Relaxed crystal structures

RbBaMn4As4 (P4/mmm), relaxed in r2SCAN:
{"group": "P4/mmm", "cell": {"a": 4.229, "c": 13.436}, "sites": [["Rb", "1a", 0, 0, 0], ["Ba", "1d", 0.5, 0.5, 0.5], ["Mn", "4i", 0, 0.5, 0.259], ["As", "2g", 0, 0, 0.3652], ["As", "2h", 0.5, 0.5, 0.1582]]}
